Relaxed structures from a DFT study of interstitial H in amorphous In-Zn oxide (In:Zn = 1:2)

They can include metastable forms and reference structures, such as a clean host or a free molecule. Learned potentials proposed many of the starting structures, and made any amorphous part.

A periodic cell (HIn24O84Zn48, charge +1), relaxed in HSE06:
157
Lattice="12.459 0 0 0 12.459 0 0 0 12.459" pbc="T T T"
O 5.851 1.446 0.031
Zn 1.684 4.024 0.11
In 12.334 6.83 0.064
In 5.382 3.572 0.222
O 8.065 12.067 0.166
Zn 11.965 1.955 0.346
Zn 1.686 10.817 0.285
Zn 8.243 2.14 0.424
Zn 2.881 1.6 0.719
O 10.119 2.963 0.719
O 8.305 6.849 0.806
Zn 8.252 8.992 0.83
Zn 4.822 9.413 0.758
In 9.281 4.92 0.952
Zn 11.566 9.441 1.049
In 9.956 12.17 1.01
O 7.376 3.843 1.143
O 11.29 5.494 1.192
O 5.252 11.269 1.233
O 0.057 11.062 1.293
O 1.282 2.534 1.378
O 2.941 9.812 1.441
In 6.22 6.753 1.489
O 9.699 10.093 1.522
Zn 6.707 0.132 1.553
O 6.483 8.79 1.762
O 11.456 0.882 1.941
O 3.929 6.984 1.911
O 0.27 7.998 1.856
O 8.661 1.195 2.208
Zn 2.23 8.188 2.263
O 4.867 3.684 2.4
O 3.503 1.001 2.503
In 3.682 11.408 2.68
In 10.345 2.438 2.766
Zn 3.688 5.232 2.815
Zn 12.261 5.317 2.806
Zn 6.739 4.071 2.998
O 1.734 5.001 3.031
In 0.088 11.955 3.134
O 9.306 4.686 3.176
O 6.845 6.031 3.334
In 1.374 2.877 3.386
Zn 9.305 10.126 3.406
O 6.355 0.516 3.503
H 10.221 4.708 3.504
Zn 6.311 9.318 3.59
O 11.826 3.567 3.677
Zn 11.63 8.198 3.654
In 4.8 2.029 3.841
Zn 8.621 6.614 3.881
O 10.067 11.874 3.879
O 2.014 11.434 4.017
O 9.582 8.258 4.094
O 12.044 10.044 4.166
O 4.715 10.396 4.169
In 8.366 0.587 4.285
O 2.158 8.178 4.254
O 0.545 1.151 4.449
O 12.062 6.486 4.42
O 7.653 10.367 4.524
Zn 1.781 6.241 4.582
O 3.921 5.617 4.716
O 2.913 2.717 4.792
O 9.654 2.226 4.868
O 6.663 3.42 4.89
Zn 3.899 8.668 4.855
Zn 5.722 6.175 4.983
Zn 1.349 9.861 5
O 5.76 8.116 5.053
Zn 2.424 0.589 5.184
Zn 8.573 3.828 5.161
Zn 11.019 11.164 5.403
In 5.949 11.665 5.402
O 4.58 0.81 5.591
O 8.961 5.696 5.624
In 11.643 2.002 5.819
Zn 8.636 9.131 5.765
Zn 3.371 4.283 5.975
In 11.012 5.948 6.13
O 7.652 0.228 6.204
O 1.775 5.616 6.468
O 11.421 3.957 6.614
O 11.477 0.036 6.717
O 10.071 10.062 6.686
Zn 6.138 3.965 6.838
O 6.148 5.93 6.897
O 3.562 8.555 6.858
O 1.101 9.664 6.923
O 2.578 12.297 7.042
In 5.664 8.438 7.146
O 5.38 10.641 7.191
O 0.751 2.172 7.349
Zn 0.897 4.126 7.323
O 11.95 7.403 7.338
In 1.711 7.594 7.286
O 7.802 8.279 7.264
O 4.368 3.449 7.452
Zn 11.711 9.375 7.543
Zn 3.197 10.469 7.455
Zn 0.752 0.133 7.623
In 4.127 1.329 7.575
In 8.065 6.219 7.6
Zn 7.693 1.535 7.654
O 7.904 3.585 7.906
Zn 10.044 3.612 8.039
In 9.758 11.637 8.043
O 9.938 5.584 8.126
O 9.392 1.111 8.456
O 6.029 1.024 8.611
Zn 6.28 11.533 8.666
Zn 11.187 6.75 9.054
O 1.68 4.188 9.154
O 5.85 8.497 9.214
Zn 7.983 8.979 9.163
O 11.251 10.578 9.162
O 8.088 10.928 9.167
O 1.591 7.676 9.309
O 3.269 1.673 9.431
O 9.759 8.05 9.526
O 3.107 10.592 9.465
O 0.778 0.348 9.594
In 0.614 2.42 9.55
O 10.982 2.979 9.566
In 3.767 3.696 9.76
O 7.394 6.168 9.759
O 3.756 5.752 10.042
Zn 1.722 9.379 9.988
In 7.782 4.109 10.083
Zn 1.691 5.928 10.14
Zn 2.65 12.427 10.134
Zn 4.687 9.71 10.247
Zn 9.882 1.481 10.31
In 5.473 6.778 10.374
Zn 6.3 1.555 10.505
O 5.798 3.53 10.483
Zn 11.004 9.249 10.502
O 12.076 6.019 10.565
O 5.7 11.351 10.627
Zn 12.082 11.71 10.657
O 8.172 2.217 10.91
Zn 11.199 4.312 10.994
In 8.925 7.124 11.209
Zn 7.59 10.958 11.164
O 9.352 5.034 11.262
O 0.553 10.076 11.281
O 7.859 8.994 11.376
O 0.277 3.144 11.5
O 10.884 0.413 11.627
O 4.449 8.316 11.649
O 3.409 3.219 12.036
O 10.818 8.243 12.098
Zn 4.768 12.261 12.092
O 2.8 12.37 12.105
O 1.78 5.962 12.245
O 5.435 5.751 12.345
Zn 3.557 6.649 12.442

A periodic cell (HIn24O84Zn48, charge +1), relaxed in r2SCAN:
157
Lattice="12.459 0 0 0 12.459 0 0 0 12.459" pbc="T T T"
O 5.742 1.412 0.026
Zn 11.573 1.904 0.018
Zn 3.511 6.658 0.001
Zn 1.661 4.01 0.13
In 12.29 6.78 0.129
In 5.357 3.589 0.235
O 8.08 12.164 0.214
Zn 1.573 10.859 0.327
Zn 8.217 2.035 0.389
O 10.039 2.969 0.616
Zn 3.072 1.588 0.772
O 8.247 6.869 0.792
Zn 8.183 9.003 0.823
Zn 4.751 9.414 0.76
O 7.337 3.767 0.992
In 9.204 4.921 0.963
Zn 11.505 9.417 1.046
In 10.012 12.165 1.148
O 5.225 11.261 1.217
O 11.243 5.452 1.296
O 12.315 11.136 1.278
O 2.86 9.853 1.438
In 6.164 6.769 1.514
O 9.644 10.063 1.513
Zn 6.662 0.124 1.559
H 0.619 1.958 1.571
O 1.433 2.523 1.56
O 6.429 8.82 1.749
O 11.631 1.124 1.88
O 3.892 7.025 1.927
O 0.244 8.025 1.861
O 8.786 1.222 2.239
Zn 2.204 8.208 2.272
O 4.934 3.757 2.435
O 3.594 1.042 2.584
In 3.694 11.421 2.694
In 10.343 2.647 2.759
Zn 6.915 4.088 2.937
Zn 3.71 5.259 2.853
O 1.729 5.035 3.042
Zn 12.143 5.261 2.951
O 9.063 4.466 3.106
In 0.075 12.01 3.153
O 6.847 6.059 3.337
Zn 9.338 10.046 3.404
O 6.426 0.503 3.506
In 1.502 2.97 3.612
Zn 6.333 9.304 3.59
Zn 11.639 8.168 3.654
O 11.927 3.508 3.837
Zn 8.734 6.447 3.797
O 10.181 11.843 3.755
In 4.928 2.106 3.925
O 2.011 11.399 3.995
O 9.6 8.168 4.072
O 12.075 10.004 4.14
O 4.735 10.388 4.172
In 8.452 0.557 4.271
O 2.165 8.194 4.257
O 0.677 1.141 4.498
O 12.109 6.496 4.486
O 7.711 10.34 4.507
Zn 1.786 6.27 4.605
O 3.917 5.717 4.748
O 9.688 2.191 4.9
O 3.069 2.807 4.925
O 6.635 3.386 4.912
Zn 3.912 8.643 4.858
Zn 5.769 6.175 4.971
Zn 1.355 9.849 5.02
Zn 8.612 3.809 5.073
O 5.778 8.127 5.061
Zn 2.502 0.496 5.187
Zn 11.062 11.104 5.367
In 5.995 11.638 5.406
O 4.592 0.768 5.601
O 8.955 5.662 5.629
Zn 8.647 9.025 5.735
In 11.674 2.02 5.793
Zn 3.435 4.41 6.071
O 7.734 0.169 6.225
In 10.999 5.915 6.16
O 1.788 5.618 6.506
O 10.056 10.038 6.628
O 11.479 0.009 6.663
O 11.444 3.941 6.684
Zn 6.152 3.956 6.832
O 6.121 5.941 6.905
O 3.553 8.549 6.881
O 1.07 9.675 6.937
O 2.58 12.262 7.065
In 5.669 8.395 7.164
O 5.389 10.62 7.199
Zn 0.91 4.113 7.339
In 1.684 7.604 7.322
O 7.819 8.263 7.283
O 0.789 2.147 7.359
O 11.923 7.397 7.375
O 4.38 3.48 7.522
Zn 3.221 10.451 7.474
Zn 0.738 0.1 7.603
In 4.078 1.347 7.575
Zn 7.646 1.563 7.618
In 8.064 6.18 7.619
Zn 11.674 9.368 7.56
O 7.865 3.595 7.93
In 9.7 11.675 7.925
Zn 10.036 3.528 8.062
O 9.934 5.523 8.179
O 9.41 1.198 8.335
O 5.993 1.028 8.589
Zn 6.269 11.536 8.66
Zn 11.174 6.724 9.086
O 11.18 10.578 9.132
O 1.654 4.203 9.187
O 5.861 8.52 9.24
Zn 7.995 9.027 9.16
O 8.094 10.99 9.168
O 1.535 7.696 9.36
O 3.187 1.689 9.452
O 9.746 8.044 9.505
O 3.106 10.604 9.497
O 0.748 0.303 9.589
In 0.656 2.39 9.566
O 10.994 2.916 9.621
In 3.755 3.724 9.74
O 7.366 6.165 9.776
Zn 1.727 9.391 10.046
In 7.756 4.095 10.112
O 3.707 5.784 10.054
Zn 9.791 1.417 10.222
Zn 1.657 5.941 10.171
Zn 2.618 12.422 10.164
Zn 4.698 9.728 10.261
In 5.448 6.792 10.389
Zn 6.22 1.535 10.502
O 5.752 3.522 10.495
Zn 10.983 9.241 10.493
O 12.062 5.984 10.6
O 5.724 11.37 10.628
Zn 12.013 11.679 10.611
O 8.111 2.15 10.856
Zn 11.169 4.295 10.987
In 8.894 7.138 11.202
Zn 7.636 11.04 11.191
O 9.342 5.042 11.263
O 0.506 10.088 11.303
O 7.873 9.065 11.357
O 10.751 0.333 11.578
O 0.285 3.087 11.575
O 4.387 8.335 11.65
O 3.367 3.211 12.099
O 10.798 8.213 12.088
Zn 4.714 12.211 12.058
O 2.744 12.384 12.15
O 1.75 5.935 12.285
O 5.376 5.775 12.351

A periodic cell (HIn24O84Zn48, charge +1), relaxed in HSE06:
157
Lattice="12.459 0 0 0 12.459 0 0 0 12.459" pbc="T T T"
O 5.741 1.417 0.018
Zn 11.564 1.897 0.029
Zn 1.659 3.995 0.111
In 12.284 6.777 0.136
In 5.356 3.589 0.227
O 8.078 12.166 0.212
Zn 1.592 10.865 0.334
Zn 8.206 2.053 0.386
O 10.036 2.98 0.617
Zn 3.075 1.582 0.777
O 8.249 6.863 0.793
Zn 8.194 8.99 0.835
Zn 4.748 9.393 0.771
O 7.327 3.78 0.987
In 9.196 4.921 0.965
Zn 11.518 9.432 1.047
In 9.994 12.176 1.144
O 5.223 11.245 1.222
O 11.232 5.459 1.291
O 12.344 11.14 1.294
In 6.167 6.763 1.505
O 2.869 9.849 1.451
O 9.648 10.084 1.514
Zn 6.652 0.116 1.555
H 0.618 1.936 1.577
O 1.425 2.5 1.567
O 6.431 8.801 1.757
O 11.609 1.11 1.88
O 3.892 7.009 1.916
O 0.239 8.021 1.861
O 8.788 1.229 2.234
Zn 2.202 8.203 2.276
O 4.93 3.738 2.429
O 3.615 1.019 2.578
In 3.697 11.411 2.698
In 10.338 2.646 2.75
Zn 6.9 4.093 2.933
Zn 3.706 5.247 2.852
Zn 12.136 5.267 2.951
O 9.061 4.467 3.094
O 1.723 5.024 3.053
In 0.068 12.011 3.156
O 6.838 6.065 3.327
Zn 9.333 10.063 3.406
O 6.434 0.508 3.498
In 1.473 2.97 3.606
Zn 6.324 9.299 3.599
Zn 11.635 8.178 3.661
O 11.913 3.508 3.811
Zn 8.725 6.454 3.797
O 10.161 11.856 3.771
In 4.925 2.092 3.909
O 2.008 11.419 3.989
O 9.597 8.18 4.067
O 12.062 10.025 4.149
O 4.736 10.396 4.178
In 8.448 0.584 4.263
O 2.168 8.193 4.26
O 0.643 1.145 4.494
O 12.1 6.5 4.489
O 7.702 10.328 4.512
Zn 1.788 6.265 4.608
O 3.919 5.694 4.742
O 9.695 2.2 4.892
O 3.044 2.777 4.898
O 6.641 3.378 4.897
Zn 3.908 8.656 4.875
Zn 8.615 3.823 5.047
Zn 5.76 6.179 4.974
Zn 1.349 9.857 5.003
O 5.768 8.126 5.077
Zn 2.502 0.523 5.176
Zn 11.042 11.133 5.377
In 6.001 11.65 5.395
O 4.609 0.778 5.593
O 8.969 5.672 5.621
Zn 8.652 9.041 5.742
In 11.659 2.018 5.801
Zn 3.435 4.381 6.052
O 7.718 0.19 6.185
In 10.998 5.925 6.157
O 1.799 5.623 6.513
O 10.071 10.038 6.643
O 11.49 0.018 6.678
O 11.434 3.953 6.672
Zn 6.173 3.94 6.828
O 6.145 5.91 6.892
O 3.56 8.559 6.89
O 1.087 9.657 6.924
O 2.59 12.287 7.056
In 5.672 8.442 7.16
O 5.403 10.637 7.192
Zn 0.9 4.13 7.344
In 1.701 7.604 7.327
O 7.811 8.264 7.282
O 0.751 2.17 7.371
O 11.938 7.381 7.376
O 4.39 3.462 7.503
Zn 11.697 9.353 7.546
Zn 3.205 10.464 7.483
Zn 0.755 0.139 7.607
In 4.124 1.333 7.569
Zn 7.687 1.535 7.618
In 8.056 6.194 7.608
O 7.889 3.575 7.945
In 9.746 11.633 7.975
Zn 10.025 3.575 8.059
O 9.919 5.556 8.157
O 9.422 1.13 8.361
O 6.026 1.02 8.58
Zn 6.295 11.534 8.663
Zn 11.168 6.723 9.086
O 11.218 10.558 9.145
O 1.651 4.18 9.198
O 5.847 8.501 9.23
Zn 7.987 9.006 9.173
O 8.111 10.962 9.174
O 3.281 1.669 9.446
O 1.551 7.689 9.353
O 9.745 8.038 9.531
O 3.096 10.603 9.498
O 0.754 0.348 9.6
In 0.586 2.416 9.562
O 10.955 2.943 9.623
In 3.755 3.709 9.72
O 7.355 6.166 9.772
In 7.741 4.105 10.11
O 3.714 5.757 10.052
Zn 1.726 9.383 10.053
Zn 9.772 1.426 10.233
Zn 1.655 5.936 10.176
Zn 2.623 12.443 10.163
Zn 4.693 9.72 10.253
In 5.436 6.782 10.38
Zn 6.212 1.556 10.49
O 5.746 3.535 10.492
Zn 10.989 9.23 10.507
O 12.053 5.987 10.609
O 5.725 11.353 10.622
Zn 12.037 11.689 10.613
O 8.101 2.175 10.855
Zn 11.146 4.306 11.013
In 8.887 7.134 11.21
Zn 7.627 11.023 11.197
O 9.315 5.05 11.268
O 0.516 10.096 11.311
O 7.877 9.051 11.371
O 10.751 0.329 11.578
O 0.262 3.086 11.574
O 4.388 8.326 11.643
O 3.372 3.21 12.113
O 10.805 8.212 12.104
Zn 4.732 12.201 12.063
O 2.762 12.382 12.146
O 5.386 5.776 12.347
O 1.739 5.933 12.284
Zn 3.514 6.644 12.454

A periodic cell (HIn24O84Zn48, charge +1), relaxed in r2SCAN:
157
Lattice="12.459 0 0 0 12.459 0 0 0 12.459" pbc="T T T"
O 5.927 1.392 0.005
Zn 1.708 3.997 0.122
In 12.371 6.75 0.109
In 5.404 3.55 0.207
Zn 1.672 10.825 0.298
O 8.067 11.595 0.313
Zn 11.985 1.953 0.403
Zn 8.331 2.196 0.398
O 10.191 2.997 0.695
Zn 4.851 9.488 0.711
Zn 2.915 1.597 0.751
Zn 8.09 9.514 0.758
O 8.334 6.812 0.869
O 7.373 3.829 0.971
In 9.301 4.935 1
Zn 11.611 9.415 1.034
In 10.007 12.129 1.097
O 5.279 11.326 1.22
O 11.299 5.528 1.347
O 0.025 11.104 1.291
O 1.315 2.537 1.405
In 6.283 6.804 1.443
O 2.982 9.872 1.428
Zn 6.769 0.152 1.54
O 9.801 10.011 1.593
O 0.504 8.062 1.722
O 6.481 8.861 1.738
O 3.976 6.945 1.925
O 11.443 0.964 2.029
O 8.638 1.138 2.093
Zn 2.443 8.163 2.166
O 4.953 3.694 2.395
O 3.552 1.072 2.55
In 3.73 11.468 2.671
In 10.31 2.602 2.802
Zn 3.725 5.171 2.785
Zn 6.903 4.077 2.912
Zn 12.123 5.287 3.039
O 9.022 4.405 3.133
O 1.703 5.056 3.063
In 0.123 11.994 3.144
O 6.78 6.041 3.314
In 1.441 2.893 3.414
Zn 9.329 10.027 3.431
O 6.396 0.486 3.54
Zn 0.015 8.247 3.606
Zn 6.292 9.266 3.591
Zn 8.636 6.315 3.818
O 10.08 11.8 3.841
In 4.907 2.096 3.907
O 11.905 3.507 3.852
O 2.079 11.438 4.029
O 9.358 8.131 4.197
O 2.067 8.187 4.226
O 12.132 10.055 4.186
O 4.723 10.397 4.157
In 8.405 0.528 4.272
H 10.279 7.806 4.332
O 11.69 6.683 4.381
O 0.643 1.125 4.475
O 7.658 10.322 4.509
Zn 2.035 6.22 4.591
O 3.939 5.558 4.72
O 2.971 2.738 4.837
O 9.657 2.15 4.878
O 6.6 3.38 4.911
Zn 3.833 8.761 4.858
Zn 5.736 6.158 4.959
O 5.676 8.104 5.044
Zn 8.569 3.756 5.108
Zn 2.49 0.613 5.193
Zn 1.404 10.06 5.18
Zn 11.034 11.125 5.39
In 5.966 11.649 5.407
O 4.602 0.802 5.623
O 8.918 5.608 5.652
In 11.688 2.029 5.769
Zn 8.499 9.169 5.858
Zn 3.379 4.266 6.04
In 10.969 5.912 6.191
O 7.72 0.15 6.251
O 1.738 5.629 6.445
O 11.465 0.029 6.681
O 11.433 3.94 6.667
O 10.035 10.041 6.653
Zn 6.131 3.945 6.831
O 3.493 8.554 6.837
O 6.084 5.938 6.9
O 1.025 9.682 7.003
O 2.568 12.254 7.043
In 5.608 8.323 7.157
O 5.357 10.587 7.17
O 0.806 2.146 7.327
Zn 0.902 4.111 7.319
In 1.64 7.594 7.314
O 7.765 8.228 7.318
O 11.905 7.387 7.401
O 4.369 3.448 7.507
Zn 3.249 10.466 7.488
Zn 0.731 0.098 7.608
In 4.087 1.318 7.601
Zn 7.663 1.555 7.632
In 8.036 6.143 7.625
Zn 11.621 9.347 7.603
O 7.869 3.592 7.926
In 9.71 11.685 7.962
Zn 10.03 3.531 8.058
O 9.928 5.528 8.171
O 9.389 1.178 8.428
O 6.011 1.008 8.6
Zn 6.236 11.51 8.621
O 1.698 4.204 9.132
Zn 11.149 6.693 9.134
O 8.059 10.923 9.109
O 5.8 8.503 9.217
Zn 7.974 8.941 9.194
O 11.179 10.599 9.161
O 1.589 7.676 9.35
O 3.182 1.68 9.448
In 0.686 2.394 9.548
O 3.1 10.597 9.482
O 0.752 0.301 9.581
O 11.029 2.943 9.575
O 9.768 8.046 9.564
In 3.787 3.706 9.756
O 7.41 6.167 9.771
Zn 1.702 9.389 9.999
In 7.821 4.115 10.143
O 3.756 5.767 10.055
Zn 1.696 5.915 10.151
Zn 2.619 12.411 10.159
Zn 9.931 1.453 10.295
Zn 4.665 9.705 10.27
In 5.499 6.78 10.389
Zn 6.327 1.536 10.482
O 5.819 3.499 10.467
Zn 11.045 9.241 10.505
O 12.109 5.952 10.595
O 5.684 11.363 10.594
Zn 12.023 11.717 10.659
O 8.21 2.157 10.905
Zn 11.207 4.246 11.026
Zn 7.592 11.008 11.034
O 9.403 5.051 11.28
In 8.958 7.185 11.333
O 7.792 8.982 11.344
O 0.535 10.106 11.285
O 0.316 3.092 11.516
O 10.842 0.395 11.675
O 4.44 8.325 11.678
O 3.432 3.185 12.034
O 10.889 8.208 12.097
Zn 4.766 12.287 12.066
O 2.797 12.379 12.127
O 5.44 5.757 12.333
O 1.825 5.908 12.254
Zn 3.586 6.613 12.429

A periodic cell (HIn24O84Zn48, charge +1), relaxed in HSE06:
157
Lattice="12.459 0 0 0 12.459 0 0 0 12.459" pbc="T T T"
Zn 1.7 3.981 0.106
In 12.367 6.745 0.124
In 5.401 3.55 0.201
Zn 1.69 10.828 0.3
O 8.062 11.59 0.309
Zn 11.974 1.947 0.41
Zn 8.31 2.21 0.401
O 10.179 2.994 0.706
Zn 4.845 9.458 0.724
Zn 2.921 1.593 0.757
Zn 8.085 9.521 0.77
O 8.342 6.797 0.88
O 7.359 3.839 0.971
In 9.297 4.926 1.003
Zn 11.618 9.428 1.052
In 9.984 12.14 1.09
O 5.277 11.304 1.222
O 11.295 5.514 1.337
O 0.059 11.104 1.305
O 1.314 2.523 1.408
In 6.294 6.795 1.433
O 2.987 9.863 1.439
Zn 6.757 0.143 1.538
O 9.802 10.038 1.597
O 0.492 8.053 1.735
O 6.48 8.84 1.747
O 3.965 6.934 1.908
O 11.421 0.947 2.03
O 8.632 1.137 2.087
Zn 2.433 8.154 2.169
O 4.944 3.679 2.387
O 3.576 1.044 2.541
In 3.735 11.453 2.671
In 10.303 2.591 2.799
Zn 3.721 5.165 2.78
Zn 6.887 4.081 2.91
Zn 12.108 5.291 3.041
O 9.021 4.403 3.122
O 1.692 5.049 3.077
In 0.127 12.001 3.139
O 6.773 6.046 3.305
In 1.418 2.898 3.408
Zn 9.33 10.038 3.438
O 6.401 0.491 3.534
Zn 0.016 8.257 3.622
Zn 6.289 9.265 3.601
O 11.892 3.499 3.834
Zn 8.628 6.317 3.812
In 4.903 2.082 3.889
O 10.053 11.81 3.86
O 2.078 11.452 4.02
O 9.359 8.137 4.197
O 2.068 8.187 4.232
O 12.121 10.079 4.188
O 4.722 10.401 4.162
In 8.396 0.545 4.271
H 10.272 7.8 4.323
O 11.669 6.691 4.38
O 0.625 1.131 4.469
O 7.651 10.311 4.516
Zn 2.048 6.215 4.597
O 3.943 5.549 4.71
O 2.962 2.729 4.803
O 9.659 2.155 4.87
O 6.601 3.376 4.898
Zn 3.833 8.763 4.872
Zn 5.732 6.163 4.958
Zn 8.568 3.765 5.083
O 5.67 8.104 5.057
Zn 2.493 0.623 5.179
Zn 1.394 10.071 5.165
Zn 11.021 11.161 5.398
In 5.964 11.659 5.397
O 4.607 0.81 5.613
O 8.92 5.614 5.645
In 11.682 2.036 5.768
Zn 8.512 9.178 5.867
Zn 3.393 4.247 6.018
O 7.692 0.171 6.219
In 10.959 5.928 6.184
O 1.758 5.64 6.455
O 11.475 0.047 6.693
O 11.427 3.96 6.651
O 10.052 10.047 6.662
Zn 6.149 3.937 6.828
O 3.502 8.563 6.845
O 6.099 5.92 6.887
O 1.042 9.666 6.987
O 2.579 12.277 7.037
In 5.614 8.354 7.153
O 5.368 10.6 7.165
O 0.774 2.176 7.334
Zn 0.894 4.137 7.325
In 1.657 7.598 7.318
O 7.761 8.226 7.316
O 11.921 7.375 7.394
O 4.378 3.438 7.49
Zn 3.254 10.483 7.496
Zn 0.747 0.142 7.609
In 4.125 1.316 7.592
Zn 7.7 1.528 7.639
In 8.024 6.151 7.615
Zn 11.645 9.337 7.583
O 7.893 3.576 7.939
In 9.752 11.64 8.013
Zn 10.025 3.584 8.052
O 9.917 5.567 8.147
O 9.389 1.101 8.466
O 6.035 1.001 8.593
Zn 6.268 11.508 8.619
O 1.691 4.189 9.147
Zn 11.146 6.698 9.129
O 8.075 10.887 9.113
O 5.79 8.48 9.206
Zn 7.977 8.91 9.206
O 11.219 10.577 9.17
O 1.592 7.674 9.342
O 3.255 1.669 9.438
In 0.627 2.421 9.544
O 3.097 10.6 9.484
O 0.757 0.345 9.589
O 10.993 2.964 9.572
O 9.778 8.044 9.601
In 3.781 3.694 9.754
O 7.395 6.161 9.754
Zn 1.706 9.387 9.997
In 7.806 4.128 10.145
O 3.759 5.746 10.066
Zn 1.691 5.916 10.158
Zn 2.625 12.433 10.155
Zn 9.912 1.464 10.31
Zn 4.667 9.696 10.258
In 5.492 6.768 10.38
Zn 6.322 1.556 10.473
O 5.811 3.511 10.468
Zn 11.072 9.229 10.525
O 12.096 5.964 10.606
O 5.686 11.348 10.586
Zn 12.046 11.727 10.658
O 8.199 2.187 10.906
Zn 11.19 4.263 11.034
Zn 7.58 10.975 11.037
O 9.379 5.062 11.287
O 0.543 10.109 11.286
In 8.979 7.19 11.362
O 7.796 8.959 11.363
O 0.289 3.09 11.515
O 10.834 0.382 11.675
O 4.44 8.318 11.665
O 3.436 3.187 12.04
O 10.9 8.206 12.122
Zn 4.782 12.268 12.069
O 2.813 12.378 12.121
O 5.453 5.761 12.329
O 1.812 5.905 12.257
Zn 3.588 6.599 12.416
O 5.922 1.394 12.457

A periodic cell (HIn24O84Zn48, charge -1), relaxed in r2SCAN:
157
Lattice="12.459 0 0 0 12.459 0 0 0 12.459" pbc="T T T"
In 12.364 6.843 0.136
In 5.363 3.583 0.171
Zn 1.676 4.027 0.168
O 8.119 12.099 0.188
Zn 1.671 10.796 0.262
Zn 11.975 1.923 0.38
Zn 8.348 2.139 0.372
Zn 2.915 1.569 0.7
O 10.223 2.997 0.679
Zn 4.783 9.344 0.723
O 7.411 3.877 0.833
O 8.351 6.91 0.834
Zn 8.197 9.047 0.859
In 9.338 4.962 0.983
Zn 11.528 9.477 1.095
O 5.248 11.211 1.113
O 0.022 11.126 1.236
In 9.952 12.205 1.212
O 11.341 5.514 1.297
O 1.321 2.488 1.384
In 6.234 6.709 1.408
O 2.92 9.814 1.421
Zn 6.698 0.086 1.465
O 9.677 10.075 1.584
O 3.91 6.99 1.834
O 6.442 8.759 1.773
O 0.275 8.075 1.89
O 11.464 0.957 2.077
O 8.646 1.349 2.166
O 4.936 3.744 2.336
Zn 2.26 8.169 2.252
O 3.552 0.98 2.491
In 3.819 11.356 2.685
In 10.337 2.643 2.806
Zn 6.993 3.998 2.76
Zn 3.695 5.241 2.763
O 1.723 5.002 2.993
Zn 12.147 5.229 2.976
O 9.182 4.56 3.103
In 0.247 12 3.09
O 6.849 5.978 3.252
O 6.288 0.227 3.403
In 1.531 2.856 3.387
Zn 9.125 10.091 3.437
Zn 11.614 8.232 3.645
Zn 6.28 9.05 3.66
In 4.95 2.015 3.784
O 11.991 3.461 3.837
Zn 8.708 6.467 3.783
O 9.774 11.895 3.792
O 2.113 11.357 3.981
O 9.597 8.178 4.075
O 12.028 10.132 4.114
In 8.207 0.864 4.244
O 4.72 10.201 4.184
O 6.996 2.792 4.297
O 2.124 8.168 4.253
O 0.75 1.109 4.478
O 12.055 6.521 4.469
Zn 1.734 6.234 4.552
O 7.57 10.116 4.634
O 3.858 5.716 4.679
O 3.103 2.779 4.762
O 9.718 2.273 4.917
Zn 5.751 5.95 4.908
Zn 3.894 8.469 4.901
Zn 8.541 3.864 5.026
Zn 1.329 9.855 4.98
Zn 2.56 0.493 5.15
O 5.755 7.862 5.157
Zn 10.889 11.282 5.238
In 6.011 11.543 5.363
O 4.617 0.742 5.555
In 11.731 2.093 5.718
H 6.336 4.623 5.7
O 8.849 5.686 5.674
Zn 8.722 8.973 5.785
Zn 3.364 4.34 5.945
O 7.662 0.24 6.212
In 10.932 5.957 6.15
O 1.769 5.63 6.46
O 11.462 0.085 6.605
O 10.073 10.12 6.594
O 11.439 3.993 6.666
O 3.549 8.54 6.903
O 1.073 9.691 6.9
O 2.59 12.272 7.042
In 5.68 8.37 7.226
O 5.389 10.605 7.183
O 0.809 2.184 7.309
Zn 0.889 4.155 7.332
Zn 5.951 4.328 7.314
O 11.896 7.447 7.34
In 1.654 7.614 7.27
O 7.863 8.236 7.31
Zn 3.249 10.46 7.43
Zn 0.732 0.132 7.533
In 4.102 1.358 7.534
O 4.236 3.509 7.522
Zn 11.673 9.447 7.515
Zn 7.636 1.644 7.613
In 8.043 6.188 7.75
O 5.887 6.22 7.856
In 9.726 11.761 7.905
O 7.793 3.715 8.037
Zn 10.044 3.555 8.059
O 9.955 5.558 8.174
O 9.385 1.273 8.382
O 5.998 1.06 8.566
Zn 6.294 11.559 8.609
Zn 11.211 6.753 9.079
O 11.194 10.662 9.114
O 8.121 11.021 9.12
O 1.642 4.227 9.161
Zn 8.061 9.054 9.175
O 1.532 7.692 9.312
O 5.976 8.654 9.287
O 3.187 1.678 9.406
O 0.746 0.309 9.522
In 0.66 2.395 9.535
O 9.828 8.103 9.528
O 3.156 10.606 9.453
O 11.024 2.965 9.591
In 3.702 3.707 9.794
O 7.528 6.227 9.971
Zn 1.78 9.39 9.971
O 3.682 5.782 10.148
In 5.493 6.754 10.125
Zn 2.616 12.41 10.084
Zn 1.637 5.949 10.166
Zn 9.915 1.467 10.296
In 7.82 4.144 10.256
Zn 4.751 9.778 10.29
O 5.78 3.528 10.422
Zn 6.284 1.542 10.479
Zn 11.09 9.298 10.482
O 12.083 6.023 10.607
O 5.762 11.45 10.585
Zn 12.026 11.751 10.645
O 8.179 2.165 10.882
Zn 11.258 4.272 11.044
Zn 7.663 11.049 11.136
O 0.554 10.11 11.213
O 9.475 5.065 11.307
In 9.012 7.199 11.26
O 7.974 9.118 11.394
O 0.332 3.098 11.515
O 4.415 8.331 11.577
O 10.88 0.44 11.683
O 3.378 3.207 12.009
Zn 4.716 12.259 12.027
O 10.882 8.281 12.1
O 2.757 12.363 12.061
O 5.446 5.758 12.242
O 1.781 5.946 12.286
Zn 3.595 6.616 12.304
O 5.79 1.425 12.449
